Relaxed structures: Fd-3m LaRh2(100) on Fm-3m Li2O(111)

3 cells of LaRh2(100) on 10 of Li2O(111), with [011] along [1-21]; the film is strained by +3.6% and −0.3% in the plane and −2.2% along its normal. The learned potential PET-MAD placed the film on the substrate, for up to three pairs of terminations. DFT then relaxed up to 6 Å on each side of the interface, with the rest of the substrate held and the rest of the film rigid, and the same atoms of each slab alone.

The strained slab of Fd-3m LaRh2(100) alone (21 La and 42 Rh atoms), relaxed in r2SCAN+rVV10:
63
Lattice="0 5.5906 0 -16.1387 0 0 0 0 25.6" pbc="T T F"
Rh -13.184 5.367 6.668
Rh -7.81 5.367 6.669
Rh -2.425 5.368 6.668
La -10.905 0.593 6.905
La -5.525 0.588 6.908
La -0.146 0.594 6.907
Rh -14.794 3.763 8.178
Rh -9.415 3.761 8.179
Rh -4.035 3.763 8.178
Rh -12.136 3.596 8.256
Rh -6.756 3.597 8.255
Rh -1.376 3.596 8.256
La -13.508 1.049 9.118
La -8.129 1.049 9.117
La -2.749 1.049 9.118
Rh -16.135 2.2 9.96
Rh -10.756 2.199 9.96
Rh -5.376 2.2 9.959
Rh -10.784 5.069 9.993
Rh -5.405 5.069 9.993
Rh -0.025 5.069 9.993
La -13.459 3.743 10.919
La -8.079 3.743 10.918
La -2.7 3.743 10.918
Rh -14.797 0.864 11.873
Rh -12.102 0.857 11.879
Rh -9.417 0.864 11.873
Rh -6.722 0.857 11.879
Rh -4.037 0.864 11.873
Rh -1.343 0.857 11.879
La -10.759 3.657 12.832
La -5.379 3.657 12.832
La 0 3.657 12.832
Rh -13.444 2.257 13.746
Rh -8.064 2.257 13.746
Rh -2.685 2.257 13.746
Rh -13.454 5.058 13.742
Rh -8.075 5.058 13.742
Rh -2.695 5.058 13.742
La -10.865 0.858 14.664
La -5.485 0.858 14.664
La -0.106 0.858 14.664
Rh -12.088 3.666 15.624
Rh -6.708 3.666 15.624
Rh -1.329 3.666 15.624
Rh -14.735 3.659 15.666
Rh -9.355 3.659 15.666
Rh -3.976 3.659 15.666
La -13.634 0.899 16.579
La -8.255 0.899 16.579
La -2.875 0.899 16.579
Rh -10.801 2.244 17.416
Rh -5.422 2.244 17.416
Rh -0.042 2.244 17.416
Rh -10.765 5.064 17.402
Rh -5.386 5.064 17.402
Rh -0.006 5.064 17.402
La -13.252 3.721 18.608
La -7.873 3.721 18.608
La -2.493 3.721 18.608
Rh -12.428 0.764 18.937
Rh -7.049 0.764 18.937
Rh -1.669 0.764 18.937
